Relaxed surfaces of Al2V3O6 (C2/m)

Miller indices refer to the conventional cell with roughly a = 5.0 Å, b = 8.7 Å, c = 5.0 Å, beta = 109.4°. A slab's termination, or an adsorbate's site, needn't be the most stable one. Unless it was free, the lattice is the bulk crystal's, which may come from another functional.

A (131) slab (24 Al, 72 O and 36 V atoms), relaxed in r2SCAN+U:
132
Lattice="8.7891 0 0 2.8649 11.7038 0 0 0 25.1713" pbc="T T F"
O 2.136 3.165 7.162
O 7.963 9.017 7.162
O 8.357 0.564 7.343
O 4.909 0.708 7.263
V 6.636 4.773 7.315
O 5.395 6.416 7.343
O 1.946 6.56 7.263
V 3.674 10.625 7.315
O 2.239 0.676 7.49
V 9.61 4.902 7.524
V 3.642 5.246 7.488
O 8.066 6.528 7.49
V 6.648 10.754 7.524
V 9.469 11.098 7.488
Al 0.737 1.991 7.56
Al 3.638 2.085 7.555
O 8.255 3.364 7.619
O 4.855 3.51 7.599
Al 6.564 7.843 7.56
Al 9.465 7.937 7.555
O 5.292 9.216 7.619
O 10.682 9.362 7.599
V 5.161 0.375 9.374
O 0.633 2.01 9.398
O 3.804 1.953 9.41
O 6.588 4.66 9.379
V 2.199 6.227 9.374
O 9.631 7.804 9.41
O 6.46 7.862 9.398
O 3.626 10.511 9.379
V 8.08 0.461 9.497
Al 5.12 3.402 9.473
Al 8.024 3.381 9.499
V 5.118 6.312 9.497
Al 5.062 9.233 9.499
Al 10.947 9.254 9.473
V 2.167 0.521 9.602
O 6.581 2.102 9.588
O 3.768 4.79 9.628
O 9.338 4.808 9.648
V 7.994 6.372 9.602
O 3.619 7.954 9.588
O 9.595 10.642 9.628
O 6.376 10.66 9.648
O 8.218 3.305 11.414
O 4.972 3.4 11.374
O 5.256 9.157 11.414
O 10.799 9.251 11.374
O 5.134 0.184 11.459
V 0.772 1.72 11.471
O 2.172 6.036 11.459
V 6.599 7.572 11.471
V 3.661 1.83 11.57
O 2.188 3.47 11.634
Al 9.527 4.734 11.552
Al 3.623 4.769 11.552
V 9.488 7.682 11.57
O 8.015 9.322 11.634
Al 6.564 10.586 11.552
Al 9.45 10.621 11.552
O 2.344 0.261 11.723
O 7.882 0.339 11.702
V 6.544 1.921 11.662
O 8.171 6.113 11.723
O 4.92 6.191 11.702
V 3.582 7.773 11.662
O 9.36 4.738 13.448
O 6.398 10.59 13.448
O 0.727 1.53 13.538
V 5.16 3.079 13.51
O 3.822 4.66 13.47
O 6.554 7.382 13.538
V 2.197 8.931 13.51
O 9.649 10.512 13.47
Al 8.081 0.231 13.619
Al 2.177 0.265 13.619
V 8.043 3.169 13.601
Al 5.119 6.082 13.619
Al 8.004 6.117 13.619
V 5.081 9.021 13.601
V 2.143 3.28 13.7
O 6.569 4.815 13.713
V 7.97 9.131 13.7
O 3.607 10.667 13.713
O 6.732 1.6 13.798
O 3.486 1.695 13.757
O 3.77 7.452 13.798
O 9.312 7.546 13.757
O 2.366 0.191 15.523
O 7.936 0.21 15.543
O 8.193 6.043 15.523
O 4.974 6.061 15.543
O 5.123 2.898 15.583
V 9.537 4.479 15.569
O 2.161 8.75 15.583
V 6.575 10.331 15.569
Al 3.68 1.618 15.673
Al 6.584 1.598 15.699
V 3.624 4.539 15.674
Al 3.622 7.45 15.699
Al 9.507 7.47 15.673
V 9.451 10.391 15.674
O 5.116 0.34 15.793
O 2.282 2.99 15.774
O 7.899 3.047 15.761
V 6.543 4.624 15.798
O 2.154 6.192 15.793
O 8.109 8.841 15.774
O 4.937 8.899 15.761
V 3.581 10.476 15.798
V 2.094 0.098 17.647
O 6.849 1.49 17.572
O 3.449 1.636 17.552
Al 8.066 2.914 17.616
Al 2.178 3.009 17.611
V 7.921 5.95 17.647
O 3.887 7.342 17.572
O 9.276 7.488 17.552
Al 5.104 8.766 17.616
Al 8.005 8.861 17.611
O 9.465 4.323 17.682
V 5.099 5.606 17.684
O 6.503 10.175 17.682
V 10.926 11.458 17.684
O 3.347 4.436 17.829
O 9.174 10.288 17.829
V 5.068 0.226 17.857
O 6.795 4.292 17.908
V 2.106 6.078 17.857
O 3.833 10.144 17.908
O 0.779 1.835 18.009
O 6.606 7.687 18.009

A (10-1) slab (24 Al, 72 O and 36 V atoms), relaxed in r2SCAN+U:
132
Lattice="10.5067 0 0 3.6734 9.754 0 0 0 25.1445" pbc="T T F"
O 7.768 3.944 7.147
O 4.351 8.821 7.147
O 1.316 2.705 7.341
V 1.843 4.844 7.261
O 8.406 7.582 7.341
V 8.934 9.721 7.261
O 9.771 1.055 7.376
V 7.69 1.754 7.404
O 4.074 4.585 7.356
O 6.355 5.932 7.376
V 4.274 6.631 7.404
O 11.164 9.462 7.356
Al 1.225 0.84 7.544
V 9.821 3.205 7.479
Al 5.88 4.073 7.539
Al 8.315 5.717 7.544
V 6.405 8.082 7.479
Al 12.97 8.95 7.539
O 3.029 0.349 7.567
O 5.729 2.223 7.563
O 10.119 5.226 7.567
O 12.819 7.1 7.563
O 5.155 0.251 9.294
O 12.245 5.128 9.294
Al 3.232 0.476 9.448
O 1.312 0.926 9.405
V 1.643 2.995 9.422
O 5.823 4.047 9.4
Al 10.322 5.353 9.448
O 8.402 5.803 9.405
V 8.733 7.872 9.422
O 12.913 8.924 9.4
V 9.656 1.326 9.466
Al 5.615 2.1 9.455
O 3.701 2.312 9.512
V 3.777 4.47 9.488
V 6.24 6.203 9.466
Al 12.705 6.977 9.455
O 10.792 7.189 9.512
V 10.867 9.347 9.488
O 7.494 1.654 9.592
O 10.129 3.449 9.604
O 4.078 6.531 9.592
O 6.713 8.326 9.604
O 3.134 0.427 11.39
O 5.755 2.216 11.391
O 10.225 5.304 11.39
O 12.845 7.093 11.391
O 9.559 1.556 11.491
Al 7.626 1.766 11.533
V 3.577 2.586 11.534
Al 10.04 3.4 11.548
V 6.056 4.284 11.517
O 6.142 6.433 11.491
Al 4.209 6.643 11.533
V 10.667 7.463 11.534
Al 6.623 8.277 11.548
V 13.146 9.161 11.517
V 1.104 0.873 11.588
O 8.111 3.604 11.579
V 8.194 5.75 11.588
O 4.694 8.481 11.579
O 1.403 2.933 11.675
O 4.039 4.739 11.675
O 8.493 7.81 11.675
O 11.129 9.616 11.675
O 7.536 1.719 13.469
O 10.172 3.525 13.469
O 4.119 6.596 13.469
O 6.756 8.402 13.469
V 3.381 0.708 13.556
V 5.519 2.174 13.627
O 3.464 2.854 13.566
Al 1.535 3.058 13.596
V 7.998 3.872 13.611
Al 3.949 4.692 13.612
V 10.471 5.585 13.556
V 12.609 7.051 13.627
O 10.554 7.731 13.566
Al 8.625 7.935 13.596
V 4.581 8.749 13.611
Al 11.039 9.569 13.612
O 5.432 0.025 13.653
O 2.016 4.902 13.653
O 1.35 1.154 13.755
O 5.82 4.242 13.753
O 8.44 6.031 13.755
O 12.91 9.119 13.753
O 1.445 3.009 15.54
O 8.535 7.886 15.54
O 7.873 4.146 15.633
O 4.081 4.805 15.553
O 4.457 9.023 15.633
O 11.171 9.682 15.553
V 5.335 0.255 15.678
O 3.173 0.655 15.739
Al 1.253 1.105 15.697
V 7.798 1.988 15.657
O 5.752 2.411 15.744
V 9.932 3.464 15.723
Al 5.96 4.358 15.69
V 12.425 5.132 15.678
O 10.263 5.532 15.739
Al 8.343 5.982 15.697
V 4.381 6.865 15.657
O 12.842 7.288 15.744
V 6.515 8.341 15.723
Al 13.05 9.235 15.69
O 9.836 1.33 15.851
O 6.42 6.207 15.851
Al 3.26 0.741 17.601
O 1.456 1.232 17.578
Al 5.695 2.385 17.606
O 5.846 4.235 17.581
Al 10.35 5.618 17.601
O 8.546 6.109 17.578
Al 12.785 7.262 17.606
O 12.936 9.112 17.581
V 1.753 3.253 17.666
V 3.885 4.704 17.74
V 8.843 8.13 17.666
V 10.975 9.581 17.74
O 5.22 0.526 17.768
O 7.501 1.873 17.788
O 10.259 3.753 17.803
O 12.31 5.403 17.768
O 4.084 6.75 17.788
O 6.842 8.63 17.803
V 9.731 1.614 17.883
V 6.315 6.491 17.883
O 3.807 2.514 17.998
O 10.897 7.391 17.998

A (110) slab (8 Al, 24 O and 12 V atoms), relaxed in r2SCAN+U:
44
Lattice="4.9255 0 0 -0.7569 5.0922 0 0 0 30.7766" pbc="T T F"
O 0.826 1.559 7.401
V 2.409 2.767 7.613
O 3.883 4.228 8.219
Al 1.181 0.209 8.492
O 2.88 1.198 8.896
V -0.269 2.5 8.962
O 1.45 3.843 9.112
Al 2.976 4.842 9.778
O 0.376 0.82 10.022
V 1.984 2.131 10.523
O 3.583 3.391 10.853
O 3.055 0.436 11.491
V -0.251 1.716 11.826
O 1.362 3.01 12.401
Al 2.943 4.058 12.558
O -0.443 5.085 13.073
V 2.075 1.301 13.281
O 3.835 2.617 13.495
Al 0.452 3.642 14.004
O 2.033 4.684 14.153
V 4.391 0.9 14.732
O 1.092 2.154 15.064
O -0.175 4.302 15.712
V 2.208 0.464 16.044
O 3.809 1.773 16.623
Al 0.465 2.815 16.772
O 2.007 3.84 17.281
V 4.524 0.063 17.495
O 1.36 1.371 17.703
Al 2.899 2.399 18.218
O -0.445 3.447 18.375
V 1.167 4.74 18.95
O 3.544 0.928 19.285
O 2.259 3.066 19.923
V 3.858 4.325 20.253
O 1.297 0.544 20.754
Al 2.866 1.614 20.997
O 4.393 2.613 21.664
V 1.186 3.956 21.814
O 3.719 0.166 21.88
Al 0.493 1.155 22.284
O 1.96 2.228 22.557
V 3.433 3.689 23.163
O 0.09 4.898 23.375

A (11-1) slab (12 Al, 36 O and 18 V atoms), relaxed in r2SCAN+U:
66
Lattice="6.5809 0 0 1.5241 8.7261 0 0 0 25.6062" pbc="T T F"
V 2.647 3.7 7.345
O 2.104 8.295 7.941
O 4.525 3.899 7.965
O 2.329 1.778 8.13
O 6.373 6.049 8.189
V 1.735 6.482 8.493
Al 3.718 8.709 8.644
V 4.308 1.961 8.683
Al 6.162 4.352 8.693
O 1.468 4.199 8.894
O 5.539 8.64 8.946
O 6.329 2.434 9.132
O 3.813 6.824 9.154
V 6.06 0.311 9.545
V 3.474 4.754 9.618
Al 5.631 6.895 9.627
Al 1.549 2.447 9.74
O 1.441 0.59 10.255
O 5.442 4.884 10.295
O 3.313 2.834 10.392
O 7.4 7.169 10.371
V 5.441 2.82 10.976
V 2.942 7.236 10.973
O 0.994 2.963 11.513
O 5.068 7.326 11.498
O 5.406 0.814 11.759
O 2.868 5.187 11.752
Al 2.767 3.309 12.192
Al 6.815 7.677 12.165
V 0.816 1.035 12.307
V 4.878 5.4 12.281
O 2.846 1.488 12.843
O 4.577 3.299 12.764
O 6.899 5.855 12.843
O 2.049 7.666 12.764
V 6.597 3.755 13.327
V 4.078 8.119 13.3
Al 4.66 1.477 13.442
Al 2.128 5.845 13.415
O 6.069 8.34 13.848
O 2.027 3.967 13.855
O 6.408 1.828 14.109
O 3.9 6.191 14.094
V 1.953 1.918 14.634
V 6.034 6.334 14.631
O 4.076 1.986 15.236
O 1.582 6.321 15.215
O 6.034 4.27 15.312
O 3.454 8.564 15.353
Al 3.346 6.707 15.867
Al 5.844 2.26 15.981
V 1.421 4.4 15.989
V 3.892 0.117 16.063
O 1.082 2.33 16.453
O 5.147 6.72 16.475
O 5.937 0.514 16.661
O 3.426 4.955 16.713
Al 5.314 4.802 16.914
V 7.168 7.193 16.925
Al 1.177 0.445 16.963
V 3.16 2.671 17.115
O 5.103 3.105 17.418
O 2.566 7.376 17.478
O 6.951 5.255 17.642
O 2.791 0.859 17.666
V 2.248 5.454 18.263
